Relaxed point defects in Zn8Se7S (F-43m)

Each is one defect in a periodic cell, named by the atoms that it adds and removes. Nearby atoms may have rearranged, and its site needn't be the most stable one. Unless it was free, the lattice is the bulk crystal's, which may come from another functional.

One S vacancy (S3Se28Zn32, charge -2), relaxed in r2SCAN:
63
Lattice="0 11.2641 0 -11.2641 0 0 0 0 11.2641" pbc="T T T"
Se -2.779 2.784 0.045
S -0.01 5.639 0.001
Se -8.478 8.484 0.043
S -5.627 11.247 0.001
Zn -4.264 1.35 1.393
Zn -9.854 1.411 1.432
Zn -7.065 4.203 1.385
Zn -1.333 4.272 1.394
Zn -9.906 6.998 1.398
Zn -4.182 7.084 1.369
Zn -6.997 9.926 1.397
Zn -1.405 9.858 1.424
Se -5.626 2.824 2.791
Se -8.425 5.646 2.803
Se -2.773 5.661 2.76
Se -5.607 8.481 2.77
Se 0 8.459 2.849
Se -8.445 0.021 2.859
Se -11.239 2.825 2.861
Se -2.806 11.262 2.851
Zn -4.681 4.788 4.153
Zn -6.411 6.536 4.155
Zn -1.421 1.441 4.31
Zn -7.035 1.482 4.259
Zn -9.773 4.235 4.261
Zn -1.469 7.084 4.264
Zn -9.831 9.845 4.316
Zn -4.181 9.792 4.266
Se -2.96 2.969 5.523
Se -8.307 8.318 5.528
S -11.26 0.012 5.626
Se -5.626 0.003 5.626
Se -11.261 5.639 5.627
Se -8.309 2.953 5.738
Se -2.949 8.313 5.732
Zn -1.427 9.839 6.924
Zn -9.837 1.429 6.957
Zn -4.207 1.477 6.992
Zn -1.472 4.222 6.991
Zn -9.788 7.068 6.99
Zn -7.051 9.795 6.992
Zn -4.938 6.33 7.071
Zn -6.654 4.609 7.165
Se -2.814 0.007 8.398
Se -0.017 2.817 8.407
Se -2.834 5.628 8.443
Se -5.643 8.431 8.441
Se -11.261 8.455 8.401
Se -8.448 11.251 8.411
Se -5.615 2.759 8.523
Se -8.507 5.651 8.517
Zn -1.41 1.405 9.824
Zn -1.362 6.995 9.839
Zn -9.859 9.855 9.825
Zn -4.272 9.898 9.835
Zn -7.001 1.329 9.889
Zn -4.173 4.193 9.873
Zn -9.934 4.266 9.883
Zn -7.072 7.086 9.871
Se -8.477 2.79 11.231
Se -2.784 8.482 11.204
Se 0.001 0.002 11.262
Se -5.628 5.636 11.254

One Se vacancy (S4Se27Zn32, charge +2), relaxed in r2SCAN:
63
Lattice="0 11.2641 0 -11.2641 0 0 0 0 11.2641" pbc="T T T"
Se -2.827 2.819 0.041
Se -8.446 8.439 0.041
Zn -4.304 1.362 1.358
Zn -7.029 4.235 1.407
Zn -1.365 4.302 1.36
Zn -9.901 6.96 1.358
Zn -4.235 7.029 1.408
Zn -6.962 9.899 1.36
Zn -9.516 1.747 1.741
Zn -1.741 9.523 1.738
Se -2.828 0.042 2.824
Se -5.632 2.812 2.812
Se -0.046 2.821 2.823
Se -8.452 5.632 2.812
Se -2.818 5.627 2.813
Se -11.222 8.436 2.824
Se -5.638 8.446 2.814
Se -8.443 11.217 2.823
Zn -7.03 1.409 4.228
Zn -9.856 4.235 4.227
Zn -1.412 7.029 4.23
Zn -4.235 9.852 4.23
Zn -1.363 1.363 4.301
Zn -4.269 4.268 4.263
Zn -6.996 6.995 4.263
Zn -9.901 9.901 4.301
Se -5.634 -0.001 5.627
Se -8.448 2.818 5.628
Se -2.818 2.813 5.627
S -5.633 5.631 5.63
Se -0.001 5.63 5.628
Se -8.451 8.447 5.627
Se -2.818 8.446 5.633
S -0.002 11.262 5.634
Zn -9.895 1.369 6.952
Zn -4.233 1.408 7.023
Zn -1.411 4.236 7.023
Zn -6.994 4.27 6.99
Zn -9.856 7.031 7.024
Zn -4.268 6.997 6.992
Zn -7.028 9.853 7.023
Zn -1.366 9.899 6.959
Se -8.439 0.044 8.433
Se -11.219 2.826 8.433
Se -5.631 2.817 8.443
Se -8.447 5.632 8.443
Se -2.817 5.632 8.447
Se -5.633 8.447 8.448
Se -0.043 8.439 8.44
Se -2.827 11.221 8.44
Zn -1.733 1.739 9.522
Zn -9.527 9.533 9.523
Zn -6.958 1.369 9.89
Zn -4.232 4.235 9.853
Zn -9.895 4.307 9.89
Zn -7.03 7.032 9.854
Zn -1.363 6.961 9.895
Zn -4.303 9.9 9.896
Se -8.439 2.826 11.215
Se -2.827 8.435 11.22
Se -5.634 5.63 11.262
S -0.002 5.628 11.261
S -5.637 11.262 11.26

One Zn vacancy (S4Se28Zn31, charge -2), relaxed in r2SCAN:
63
Lattice="0 11.2641 0 -11.2641 0 0 0 0 11.2641" pbc="T T T"
Se -11.26 0.002 0.009
S -5.632 0.005 0.003
Se -2.815 2.82 0.009
S -11.256 5.631 0.004
Se -8.441 8.446 0.007
Zn -9.848 1.415 1.411
Zn -4.253 1.362 1.364
Zn -7.025 4.236 1.4
Zn -1.376 4.282 1.373
Zn -9.899 7.01 1.364
Zn -4.218 7.045 1.408
Zn -1.413 9.849 1.414
Zn -6.981 9.886 1.373
Se -5.622 2.804 2.803
Se -0.013 2.81 2.817
Se -8.459 5.638 2.802
Se -2.815 5.627 2.828
Se -5.636 8.446 2.829
Se -0.002 8.44 2.829
Se -8.452 11.25 2.818
Se -2.822 11.261 2.83
Zn -7.035 1.41 4.223
Zn -9.854 4.227 4.223
Zn -1.381 1.371 4.281
Zn -4.314 4.299 4.297
Zn -6.964 6.944 4.295
Zn -1.474 7.109 4.291
Zn -4.154 9.788 4.291
Zn -9.891 9.88 4.281
Se -8.462 2.801 5.639
Se -2.811 2.829 5.635
S -5.649 5.613 5.608
Se -0.002 5.628 5.632
Se -8.433 8.449 5.634
Se -5.634 11.259 5.632
S -0.004 11.258 5.638
Se -2.887 8.375 5.736
Zn -6.962 4.3 6.937
Zn -1.423 9.841 6.937
Zn -9.899 1.36 7.001
Zn -4.218 1.411 7.042
Zn -9.852 7.045 7.042
Zn -1.456 4.286 7.112
Zn -6.975 9.802 7.11
Se -8.44 0.007 8.448
Se -11.252 2.82 8.449
Se -5.627 2.835 8.447
Se -8.429 5.633 8.446
Se -2.86 5.722 8.392
Se -5.54 8.401 8.393
Se -0.004 8.453 8.458
Se -2.81 11.259 8.458
Zn -1.409 1.416 9.849
Zn -4.14 4.289 9.793
Zn -1.407 6.937 9.85
Zn -6.973 7.118 9.791
Zn -9.847 9.853 9.849
Zn -6.977 1.384 9.877
Zn -9.879 4.286 9.878
Zn -4.326 9.856 9.85
Se -8.445 2.817 11.255
Se -5.625 5.636 11.251
Se -2.809 8.453 11.257

One Zn vacancy (S4Se28Zn31, charge -1, atomic moments summing to 0.7 μB), relaxed in r2SCAN:
63
Lattice="0 11.2641 0 -11.2641 0 0 0 0 11.2641" pbc="T T T"
Se -11.258 0.004 0.003
Se -2.812 2.826 0.006
Se -5.632 5.63 0
Se -8.436 8.45 0.006
Se -2.807 8.455 0.006
Zn -9.848 1.414 1.411
Zn -4.254 1.358 1.362
Zn -7.039 4.224 1.409
Zn -1.374 4.287 1.376
Zn -9.903 7.008 1.362
Zn -4.219 7.043 1.413
Zn -6.975 9.888 1.377
Zn -1.407 9.856 1.419
Se -5.623 2.799 2.802
Se -0.014 2.812 2.818
Se -8.463 5.639 2.803
Se -2.817 5.63 2.836
Se -5.631 8.446 2.836
Se -0.002 8.439 2.831
Se -8.45 11.249 2.819
Se -2.822 11.261 2.831
Zn -7.038 1.41 4.219
Zn -9.853 4.225 4.219
Zn -1.377 1.368 4.276
Zn -4.324 4.302 4.292
Zn -6.96 6.937 4.291
Zn -1.481 7.118 4.289
Zn -4.142 9.781 4.29
Zn -9.894 9.884 4.276
Se -8.465 2.798 5.642
Se -2.819 2.828 5.625
S -5.643 5.619 5.621
Se -0.001 5.642 5.629
Se -8.433 8.443 5.625
Se -5.62 11.261 5.628
S -0.005 11.257 5.639
Se -2.903 8.358 5.767
Zn -6.964 4.299 6.932
Zn -1.422 9.84 6.93
Zn -9.903 1.358 6.992
Zn -4.215 1.415 7.044
Zn -9.848 7.047 7.044
Zn -1.453 4.284 7.055
Zn -6.978 9.809 7.054
Se -5.632 2.834 8.443
Se -0.002 2.835 8.444
Se -8.428 5.631 8.443
Se -2.842 5.704 8.426
Se -5.558 8.419 8.425
Se -8.427 11.26 8.444
Se -0.002 8.458 8.451
Se -2.803 11.261 8.45
Zn -1.41 1.416 9.846
Zn -4.172 4.275 9.809
Zn -6.987 7.09 9.809
Zn -9.847 9.852 9.846
Zn -6.972 1.383 9.88
Zn -9.879 4.29 9.88
Zn -1.393 6.977 9.866
Zn -4.285 9.869 9.864
Se -8.449 2.813 11.249
S 0 5.634 11.261
S -5.627 11.26 11.26

One interstitial S atom (S5Se28Zn32, charge -2), relaxed in r2SCAN:
65
Lattice="0 11.2641 0 -11.2641 0 0 0 0 11.2641" pbc="T T T"
Se -8.413 2.851 0.031
Se -2.867 8.395 0.055
Zn -4.231 1.24 1.305
Zn -1.255 4.231 1.316
Zn -10.021 7.032 1.306
Zn -7.031 10.01 1.318
Zn -9.842 1.42 1.374
Zn -1.426 9.838 1.382
Zn -6.935 4.325 1.541
Zn -4.338 6.918 1.56
Se -8.515 -0.001 2.81
Se -2.746 0.003 2.812
Se -5.597 2.497 2.759
Se 0 2.748 2.808
Se -2.509 5.6 2.782
Se -8.765 5.664 2.759
Se -11.261 8.517 2.811
Se -5.661 8.752 2.781
S -5.645 5.616 2.974
Zn -7.052 1.338 4.218
Zn -9.926 4.212 4.217
Zn -4.296 4.305 4.215
Zn -6.957 6.966 4.214
Zn -1.332 7.065 4.224
Zn -4.2 9.931 4.223
Zn -1.369 1.379 4.27
Zn -9.885 9.894 4.27
S -11.26 0.004 5.636
Se -8.425 2.839 5.618
Se -2.833 2.831 5.616
Se -8.431 8.431 5.615
Se -2.827 8.437 5.631
Se -0.001 5.633 5.681
Se -5.631 11.262 5.679
S -5.618 5.646 6.015
Zn -9.867 1.396 6.961
Zn -4.211 1.411 7.039
Zn -1.411 4.216 7.039
Zn -9.852 7.053 7.039
Zn -7.048 9.853 7.038
Zn -1.379 9.885 6.969
Zn -7.009 4.254 7.115
Zn -4.234 7.03 7.13
Se -8.466 0.014 8.434
Se -11.248 2.798 8.433
Se -0.021 8.459 8.442
Se -2.804 11.244 8.442
Se -5.634 2.749 8.463
Se -8.515 5.628 8.462
Se -2.75 5.633 8.469
Se -5.631 8.514 8.47
Zn -1.408 1.411 9.84
Zn -4.197 4.195 9.786
Zn -7.067 7.065 9.787
Zn -9.853 9.854 9.841
Zn -7.032 1.388 9.902
Zn -9.875 4.232 9.902
Zn -1.395 7.034 9.915
Zn -4.228 9.868 9.916
Se -5.638 5.623 11.031
S -0.006 5.627 11.169
S -5.637 11.257 11.167
Se -0.006 11.258 11.246
Se -2.804 2.797 11.258
Se -8.464 8.46 11.258

One interstitial S atom (S5Se28Zn32, charge -1, atomic moments summing to 0.7 μB), relaxed in r2SCAN:
65
Lattice="0 11.2641 0 -11.2641 0 0 0 0 11.2641" pbc="T T T"
Se -8.433 2.831 0.01
Se -2.851 8.405 0.03
Zn -4.234 1.334 1.325
Zn -1.246 4.221 1.327
Zn -10.027 7.048 1.32
Zn -7.022 9.92 1.341
Zn -9.827 1.394 1.39
Zn -7.045 4.372 1.412
Zn -1.447 9.86 1.387
Zn -4.239 6.864 1.453
Se -2.818 -0.001 2.816
Se -5.613 2.675 2.782
Se -0.002 2.723 2.811
Se -2.491 5.615 2.805
Se -8.761 5.661 2.78
Se -11.258 8.549 2.811
Se -5.652 8.561 2.807
Se -8.447 11.261 2.817
S -5.632 5.583 2.896
Zn -7.049 1.407 4.228
Zn -9.942 4.189 4.226
Zn -1.3 7.093 4.237
Zn -4.21 9.859 4.232
Zn -1.39 1.355 4.269
Zn -4.217 4.4 4.297
Zn -7.016 6.879 4.277
Zn -9.867 9.916 4.275
Se -5.631 0 5.633
S 0 0.003 5.637
Se -8.442 2.838 5.633
Se -2.825 2.826 5.623
Se -8.438 8.432 5.618
Se -2.811 8.437 5.642
Se -11.261 5.631 5.679
S -5.626 5.654 5.973
Zn -9.883 1.384 6.977
Zn -4.21 1.396 7.029
Zn -1.409 4.218 7.043
Zn -9.855 7.054 7.043
Zn -7.052 9.87 7.022
Zn -1.37 9.892 6.986
Zn -7.015 4.241 7.11
Zn -4.236 7.05 7.125
Se -8.465 0.01 8.439
Se -11.256 2.801 8.438
Se -0.013 8.459 8.446
Se -2.807 11.249 8.449
Se -5.643 2.729 8.452
Se -8.504 5.629 8.457
Se -2.765 5.637 8.46
Se -5.629 8.539 8.461
Zn -1.406 1.411 9.847
Zn -4.196 4.173 9.759
Zn -7.071 7.09 9.763
Zn -9.855 9.857 9.849
Zn -7.02 1.357 9.915
Zn -9.886 4.241 9.889
Zn -1.381 7.024 9.9
Zn -4.24 9.896 9.926
Se -5.64 5.625 10.987
S -0.002 5.628 11.187
S -5.633 11.257 11.249
Se -2.8 2.816 11.258
Se -8.467 8.446 11.262
Se -0.007 11.259 11.256

One interstitial Se atom (S4Se29Zn32, charge -2), relaxed in r2SCAN:
65
Lattice="0 11.2641 0 -11.2641 0 0 0 0 11.2641" pbc="T T T"
Se -8.427 2.836 0.022
Se -2.86 8.403 0.045
Zn -4.223 1.21 1.285
Zn -1.237 4.224 1.3
Zn -10.054 7.04 1.286
Zn -7.038 10.024 1.301
Zn -9.852 1.411 1.377
Zn -1.423 9.84 1.381
Zn -6.974 4.287 1.503
Zn -4.309 6.95 1.54
Se -5.583 2.463 2.727
Se -8.799 5.681 2.727
Se -8.516 0.003 2.807
Se -11.26 2.748 2.807
Se -2.479 5.598 2.762
Se -0.004 8.521 2.812
Se -5.664 8.783 2.762
Se -2.742 11.259 2.812
Se -5.661 5.602 3.047
Zn -7.045 1.347 4.205
Zn -9.914 4.219 4.204
Zn -1.332 7.063 4.225
Zn -4.201 9.932 4.225
Zn -1.352 1.362 4.254
Zn -4.212 4.255 4.267
Zn -7.007 7.05 4.267
Zn -9.901 9.911 4.254
S -11.261 0.003 5.641
Se -8.419 2.845 5.61
Se -2.804 2.799 5.632
Se -2.833 8.429 5.632
Se -8.464 8.458 5.631
Se -5.633 0.001 5.679
Se -11.261 5.63 5.678
S -5.608 5.656 6.104
Zn -9.863 1.4 6.952
Zn -4.217 1.403 7.049
Zn -1.404 4.22 7.043
Zn -9.86 7.046 7.049
Zn -7.045 9.859 7.043
Zn -1.385 9.879 6.961
Zn -7.012 4.25 7.134
Zn -4.222 7.041 7.176
Se -8.47 0.017 8.428
Se -11.247 2.794 8.427
Se -0.022 8.464 8.437
Se -2.8 11.241 8.438
Se -5.634 2.741 8.472
Se -8.522 5.628 8.472
Se -2.736 5.626 8.482
Se -5.638 8.528 8.483
Zn -1.408 1.411 9.835
Zn -4.196 4.192 9.789
Zn -7.069 7.066 9.79
Zn -9.852 9.855 9.835
Zn -7.034 1.38 9.895
Zn -9.883 4.229 9.894
Zn -1.388 7.036 9.906
Zn -4.227 9.874 9.907
Se -5.636 5.624 11.033
S -0.011 5.625 11.147
S -5.639 11.252 11.148
Se -0.008 11.255 11.24
Se -2.8 2.79 11.256
Se -8.474 8.462 11.255

One interstitial Se atom (S4Se29Zn32, charge -1, atomic moments summing to 0.7 μB), loosely relaxed in r2SCAN:
65
Lattice="0 11.2641 0 -11.2641 0 0 0 0 11.2641" pbc="T T T"
Se -8.401 2.856 0.056
Se -2.911 8.348 0.096
Zn -4.133 1.155 1.153
Zn -1.221 4.209 1.227
Zn -10.049 7.073 1.227
Zn -1.433 9.801 1.336
Zn -7.022 9.983 1.281
Zn -9.829 1.401 1.361
Zn -6.95 4.287 1.631
Zn -4.424 6.778 1.756
Se -5.502 2.449 2.572
Se -2.532 5.548 2.71
Se -8.701 5.758 2.672
Se -8.457 0.011 2.8
Se -11.239 2.78 2.787
Se -0.012 8.495 2.795
Se -5.707 8.609 2.773
Se -2.758 11.229 2.786
Se -5.744 5.27 3.813
Zn -3.885 3.852 3.881
Zn -1.334 1.344 4.224
Zn -6.978 1.404 4.172
Zn -9.847 4.256 4.16
Zn -1.342 7.037 4.212
Zn -7.227 7.211 4.158
Zn -4.213 9.875 4.194
Zn -9.937 9.957 4.225
S -11.257 0.034 5.621
Se -8.375 2.874 5.565
Se -11.23 5.632 5.648
Se -2.803 8.441 5.597
Se -5.626 11.249 5.64
Se -2.753 2.744 5.659
Se -8.577 8.555 5.661
S -6.046 6.181 6.271
Zn -9.831 1.425 6.913
Zn -1.375 4.239 7.039
Zn -1.36 9.904 6.951
Zn -4.23 1.379 7.056
Zn -7.034 4.309 7.08
Zn -9.86 7.048 7.095
Zn -4.19 7.118 7.123
Zn -7.039 9.854 7.055
Se -8.453 0.056 8.414
Se -11.207 2.813 8.406
Se -5.628 2.824 8.431
Se -2.804 5.627 8.443
Se -0.053 8.468 8.447
Se -2.801 11.227 8.436
Se -8.52 5.634 8.542
Se -5.623 8.544 8.539
Zn -1.358 1.394 9.771
Zn -9.856 9.884 9.792
Zn -7.025 1.43 9.876
Zn -9.873 4.224 9.928
Zn -4.221 4.225 9.854
Zn -7.039 7.06 9.859
Zn -1.454 7.053 9.901
Zn -4.193 9.855 9.946
S -0.025 5.647 11.129
S -5.648 11.241 11.128
Se -2.76 2.783 11.19
Se -8.477 8.491 11.227
Se -0.004 11.253 11.235
Se -5.654 5.604 11.258

One interstitial Zn atom (S4Se28Zn33, charge +2), relaxed in r2SCAN:
65
Lattice="0 11.2641 0 -11.2641 0 0 0 0 11.2641" pbc="T T T"
Se -0.004 -0.001 0.021
Se -2.817 2.814 0.004
Se -5.649 5.647 0
Se -8.464 8.459 0.034
S -5.664 11.255 -0.001
Zn -4.275 1.236 1.376
Zn -9.863 1.416 1.42
Zn -7.195 4.229 1.415
Zn -4.235 4.23 1.417
Zn -1.233 4.275 1.376
Zn -9.902 7.009 1.38
Zn -4.227 7.197 1.418
Zn -7.013 9.905 1.383
Zn -1.419 9.864 1.418
Se -2.81 0.001 2.843
Se -5.657 2.812 2.842
Se -0.006 2.804 2.843
Se -2.821 5.647 2.836
Se -8.473 5.665 2.849
Se -11.259 8.466 2.813
Se -5.671 8.469 2.849
Se -8.468 11.259 2.82
Zn -9.858 4.226 4.227
Zn -4.225 9.858 4.227
Zn -7.158 1.317 4.339
Zn -1.366 1.366 4.288
Zn -7.03 7.03 4.296
Zn -1.303 7.172 4.346
Zn -9.907 9.909 4.285
Zn -4.275 4.281 4.421
S -0.012 0.005 5.65
Se -0.004 5.625 5.646
Se -8.469 8.464 5.647
Se -5.63 11.262 5.647
Se -8.469 2.835 5.661
Se -2.815 2.809 5.653
S -5.666 5.658 5.665
Se -2.84 8.462 5.66
Zn -9.908 1.368 7.011
Zn -1.418 4.232 7.049
Zn -7.014 4.272 7.015
Zn -4.275 7.01 7.012
Zn -9.864 7.056 7.05
Zn -1.372 9.908 7.013
Zn -4.233 1.418 7.051
Zn -7.058 9.865 7.051
Se -5.673 2.799 8.445
Se -2.802 5.67 8.441
Se -8.467 0.006 8.454
Se -11.258 2.843 8.452
Se -8.468 5.622 8.454
Se -5.621 8.467 8.453
Se -0.009 8.463 8.451
Se -2.842 11.26 8.456
Zn -1.299 1.308 9.743
Zn -4.226 4.227 9.712
Zn -7.173 7.178 9.737
Zn -7.029 1.357 9.892
Zn -9.902 4.278 9.909
Zn -1.355 7.031 9.889
Zn -9.857 9.857 9.858
Zn -4.274 9.909 9.91
Se -8.479 2.8 11.249
Se -2.804 8.475 11.247
S -11.259 5.66 11.259

Zn in place of one S atom (S3Se28Zn33, charge +4), relaxed in r2SCAN:
64
Lattice="0 11.2641 0 -11.2641 0 0 0 0 11.2641" pbc="T T T"
Se -11.249 0.015 0.016
S -5.619 -0.001 0.009
Se -2.787 2.852 0.012
S -0.001 5.644 0.009
Se -8.411 8.477 0.012
Se -2.782 8.483 0.006
Zn -4.062 1.2 1.186
Zn -7.002 4.261 1.169
Zn -10.064 7.202 1.185
Zn -9.856 1.408 1.411
Zn -1.331 4.287 1.366
Zn -4.176 7.089 1.379
Zn -6.977 9.933 1.365
Zn -1.382 9.881 1.42
Se -2.79 0.018 2.844
Se -5.611 2.797 2.795
Se -0.018 2.805 2.815
Se -8.467 5.654 2.795
Se -2.758 5.697 2.788
Se -11.245 8.474 2.845
Se -5.568 8.507 2.788
Se -8.459 11.246 2.816
Zn -3.757 3.896 3.889
Zn -7.369 7.508 3.888
Zn -7.286 3.979 3.973
Zn -1.37 7.069 4.24
Zn -4.195 9.894 4.24
Zn -7 1.185 4.254
Zn -1.333 1.358 4.29
Zn -10.078 4.263 4.254
Zn -9.906 9.931 4.291
Se -2.764 8.5 5.616
S -0.004 11.261 5.646
Se -8.47 2.793 5.659
Se -2.768 2.782 5.693
Se -0.025 5.683 5.689
Se -8.482 8.496 5.693
Se -5.581 11.239 5.69
Zn -1.343 9.921 7.038
Zn -4.19 1.377 7.08
Zn -1.383 4.24 7.061
Zn -9.887 7.074 7.08
Zn -7.024 9.882 7.061
Zn -10.064 1.199 7.183
Zn -3.846 7.417 7.404
Zn -7.369 3.895 7.508
Se -8.42 0.013 8.473
Se -2.79 0.006 8.481
Se -11.251 2.845 8.473
Se -5.576 2.781 8.513
Se -2.771 5.624 8.494
Se -8.483 5.688 8.512
Se -11.258 8.474 8.481
Se -5.639 8.493 8.494
Zn -6.979 1.352 9.935
Zn -1.386 1.418 9.874
Zn -4.199 4.248 9.88
Zn -9.912 4.285 9.935
Zn -1.341 7.034 9.923
Zn -7.016 7.064 9.88
Zn -9.847 9.878 9.874
Zn -4.231 9.923 9.922
Se -5.57 5.694 11.244
Se -8.46 2.804 11.251

Zn in place of one S atom (S3Se28Zn33, charge -2), relaxed in r2SCAN:
64
Lattice="0 11.2641 0 -11.2641 0 0 0 0 11.2641" pbc="T T T"
S -0.008 5.631 0.003
S -5.633 11.256 0.002
Se -8.427 2.838 0.054
Zn -1.357 4.241 1.314
Zn -7.022 9.907 1.315
Zn -9.854 1.411 1.406
Zn -4.333 1.443 1.375
Zn -9.819 6.931 1.376
Zn -4.241 7.024 1.433
Zn -1.437 9.827 1.361
Zn -7.018 4.246 1.513
Se -2.805 0.054 2.738
Se -11.21 8.459 2.737
Se -8.443 0.002 2.8
Se 0.001 2.821 2.8
Se -2.737 5.609 2.752
Se -5.656 8.526 2.754
Se -5.552 2.896 2.919
Se -8.367 5.711 2.92
Zn -1.335 7.049 4.136
Zn -4.215 9.929 4.135
Zn -1.336 1.339 4.226
Zn -7.022 1.457 4.209
Zn -9.808 4.241 4.207
Zn -9.924 9.927 4.226
Zn -3.931 4.496 4.662
Zn -6.769 7.332 4.668
Zn -6.067 5.192 5.514
Se -2.732 8.532 5.489
Se -8.647 2.617 5.627
Se -0.009 5.612 5.628
S -0.078 11.185 5.625
Se -5.651 11.255 5.628
Se -2.684 2.685 5.704
Zn -4.427 6.842 5.703
Se -8.58 8.58 5.706
Zn -10.017 1.246 7.024
Zn -1.403 9.861 7.045
Zn -4.251 1.4 7.05
Zn -7.246 4.02 7.074
Zn -1.412 4.225 7.126
Zn -9.865 7.013 7.051
Zn -7.039 9.852 7.127
Se -2.897 5.687 8.328
Se -5.576 8.367 8.328
Se -8.477 0.011 8.503
Se -11.253 2.787 8.502
Se -5.675 2.753 8.501
Se -8.512 5.589 8.502
Se -0.049 8.405 8.476
Se -2.859 11.215 8.476
Zn -4.207 4.278 9.774
Zn -6.985 7.057 9.775
Zn -1.455 1.395 9.854
Zn -1.461 6.906 9.855
Zn -9.868 9.807 9.855
Zn -4.358 9.803 9.854
Zn -7.008 1.359 9.954
Zn -9.906 4.255 9.954
Se -2.851 2.826 11.236
Se -8.436 8.413 11.237
Se -2.85 8.415 11.247
Se -5.644 5.619 11.262
Se -0.008 11.255 11.254

Zn in place of one S atom (S3Se28Zn33, charge -4), relaxed in r2SCAN:
64
Lattice="0 11.2641 0 -11.2641 0 0 0 0 11.2641" pbc="T T T"
Se -2.794 2.787 0.03
Se -5.644 5.616 0.015
Se -2.849 8.414 0.045
Se -8.475 8.469 0.029
Se -0.018 11.247 0.018
Zn -1.347 4.34 1.349
Zn -9.944 7.012 1.348
Zn -6.919 9.913 1.35
Zn -4.252 1.321 1.35
Zn -9.841 1.421 1.398
Zn -7.061 4.201 1.423
Zn -1.433 9.829 1.431
Zn -4.259 7.005 1.528
Se -5.662 2.695 2.739
Se -8.573 5.599 2.736
Se -0.031 2.784 2.792
Se -2.831 5.519 2.832
Se -5.743 8.428 2.836
Se -0.047 8.416 2.846
Se -8.475 11.232 2.792
Se -2.847 11.216 2.845
Zn -7.111 1.414 4.233
Zn -9.849 4.148 4.233
Zn -9.941 9.911 4.249
Zn -1.358 1.325 4.25
Zn -1.527 7.005 4.258
Zn -4.257 9.734 4.257
Zn -4.622 4.038 4.616
Zn -7.26 6.62 4.64
Zn -4.916 6.375 4.875
S -11.233 0.034 5.63
Se -0.013 5.618 5.643
Se -5.643 11.248 5.644
Se -2.744 2.7 5.66
Se -8.375 2.886 5.661
Se -2.826 8.436 5.744
Se -8.57 8.524 5.663
Zn -6.295 4.954 6.292
Zn -9.824 1.439 6.911
Zn -1.344 9.916 6.925
Zn -4.234 1.416 7.112
Zn -1.423 4.203 7.059
Zn -9.848 7.028 7.114
Zn -7.059 9.84 7.06
Zn -4.618 6.647 7.209
Se -5.663 2.889 8.373
Se -8.373 5.601 8.374
Se -8.455 0.039 8.455
Se -11.223 2.807 8.453
Se -0.029 8.47 8.479
Se -2.792 11.233 8.475
Se -2.748 5.602 8.56
Se -5.662 8.516 8.562
Zn -6.911 1.44 9.821
Zn -1.399 1.422 9.842
Zn -4.235 4.15 9.846
Zn -9.823 4.352 9.821
Zn -7.111 7.027 9.848
Zn -9.841 9.865 9.843
Zn -1.36 7.01 9.934
Zn -4.253 9.905 9.934
S -5.632 0.029 11.227
Se -8.455 2.807 11.221
S -11.235 5.63 11.225

Zn in place of one S atom (S3Se28Zn33, charge +3, atomic moments summing to 0.5 μB), relaxed in r2SCAN:
64
Lattice="0 11.2641 0 -11.2641 0 0 0 0 11.2641" pbc="T T T"
Se -11.262 0.002 0
S -5.628 0.006 0.015
Se -2.803 2.835 0.009
S -11.258 5.636 0.015
Se -8.428 8.461 0.009
Zn -4.151 1.278 1.273
Zn -7.045 4.219 1.257
Zn -9.986 7.113 1.273
Zn -9.861 1.403 1.401
Zn -1.346 4.269 1.358
Zn -4.198 7.066 1.371
Zn -6.995 9.918 1.358
Zn -1.399 9.865 1.408
Se -2.8 0.013 2.832
Se -5.678 2.794 2.792
Se -0.028 2.795 2.802
Se -8.47 5.585 2.792
Se -2.783 5.676 2.79
Se -11.252 8.464 2.831
Se -5.587 8.48 2.79
Se -8.469 11.236 2.802
Zn -3.923 3.981 3.965
Zn -7.282 7.341 3.965
Zn -7.039 1.267 4.216
Zn -9.996 4.225 4.216
Zn -1.373 7.051 4.229
Zn -4.213 9.891 4.229
Zn -1.346 1.357 4.274
Zn -9.907 9.918 4.274
Zn -6.775 4.489 4.464
S -11.25 0.014 5.641
Se -8.455 2.809 5.586
Se -2.763 8.5 5.608
Se -2.797 2.791 5.666
Se -0.009 5.648 5.655
Se -8.472 8.467 5.666
Se -5.615 11.255 5.655
Zn -1.389 4.231 7.043
Zn -7.032 9.875 7.043
Zn -1.332 9.932 7.025
Zn -9.976 1.288 7.106
Zn -4.206 1.376 7.057
Zn -9.888 7.058 7.057
Zn -7.324 3.94 7.394
Zn -3.847 7.416 7.4
Se -8.432 0.005 8.459
Se -11.259 2.832 8.459
Se -5.594 2.781 8.491
Se -2.773 5.617 8.493
Se -8.483 5.669 8.491
Se -5.647 8.49 8.493
Se -0.004 8.461 8.465
Se -2.803 11.261 8.465
Zn -6.996 1.347 9.92
Zn -1.402 1.411 9.861
Zn -4.216 4.239 9.881
Zn -9.918 4.268 9.92
Zn -7.025 7.047 9.881
Zn -1.334 7.023 9.928
Zn -9.854 9.862 9.861
Zn -4.24 9.93 9.928
Se -8.471 2.793 11.235
Se -5.61 5.654 11.26
Se -2.798 8.466 11.259
